Relaxed point defects in PtIr3Pb4O14 (Pmna)

Each is one defect in a periodic cell, named by the atoms that it adds and removes. Nearby atoms may have rearranged, and its site needn't be the most stable one. Unless it was free, the lattice is the bulk crystal's, which may come from another functional.

One O vacancy (Ir12O55Pb16Pt4), relaxed in r2SCAN:
87
Lattice="7.2891 -7.2684 0 7.2891 7.2684 0 0 0 10.2953" pbc="T T T"
Ir 7.289 -3.62 0.016
Pt 7.289 0.011 0.005
Ir 7.289 3.623 0.014
Pt 7.289 7.255 0.018
O 7.289 -1.83 0.833
O 7.289 5.419 0.845
O 5.809 -3.991 1.281
O 8.769 -3.991 1.281
O 3.636 -1.774 1.295
O 10.942 -1.774 1.295
O 1.511 0.319 1.301
O 5.782 0.327 1.295
O 8.796 0.327 1.295
O 13.067 0.319 1.301
O 5.81 3.277 1.286
O 8.768 3.277 1.286
O 3.652 1.811 1.755
O 10.927 1.811 1.755
Pb 5.469 -1.858 2.589
Pb 9.109 -1.858 2.589
Ir 1.835 1.812 2.559
Ir 5.479 1.808 2.566
Ir 9.099 1.808 2.566
Ir 12.743 1.812 2.559
Pb 5.475 5.449 2.599
Pb 9.103 5.449 2.599
O 7.289 -5.445 3.341
O 7.289 1.811 3.379
O 2.157 0.321 3.836
O 5.172 0.312 3.839
O 9.406 0.312 3.839
O 12.421 0.321 3.836
O 5.111 -3.997 3.859
O 9.467 -3.997 3.859
O 5.136 3.274 3.868
O 9.443 3.274 3.868
O 7.289 -1.924 3.972
O 7.289 5.628 3.953
O 3.647 -1.841 4.316
O 10.932 -1.841 4.316
Pt 3.663 -0.007 5.138
Pt 10.915 -0.007 5.138
Ir 3.658 3.637 5.137
Ir 10.921 3.637 5.137
Pb 7.289 -7.15 5.214
Pb 7.289 -3.708 5.216
Pb 7.289 -0.015 5.153
Pb 7.289 3.672 5.167
O 3.653 1.833 5.959
O 10.925 1.833 5.959
O 5.106 -3.243 6.419
O 9.472 -3.243 6.419
O 5.16 -0.321 6.444
O 9.419 -0.321 6.444
O 7.289 1.788 6.434
O 5.123 3.99 6.429
O 9.455 3.99 6.429
O 2.171 -0.354 6.45
O 12.407 -0.354 6.45
O 7.289 -1.793 6.925
O 7.289 5.433 6.935
Pb 5.576 -5.453 7.643
Pb 9.003 -5.453 7.643
Ir 5.465 -1.793 7.728
Ir 9.113 -1.793 7.728
Pb 5.433 1.837 7.709
Pb 9.146 1.837 7.709
Ir 5.462 5.434 7.733
Ir 9.116 5.434 7.733
O 3.645 -1.81 8.529
O 10.933 -1.81 8.529
O 3.484 1.79 8.897
O 11.094 1.79 8.897
O 5.812 -3.258 9.026
O 8.767 -3.258 9.026
O 1.502 -0.343 9.008
O 5.774 -0.313 9.003
O 8.804 -0.313 9.003
O 13.076 -0.343 9.008
O 5.807 3.982 9.023
O 8.771 3.982 9.023
O 7.289 -5.436 9.513
O 7.289 1.838 9.475
Pb 3.672 -3.634 10.271
Pb 10.906 -3.634 10.271
Pb 3.612 0.014 10.274
Pb 10.966 0.014 10.274
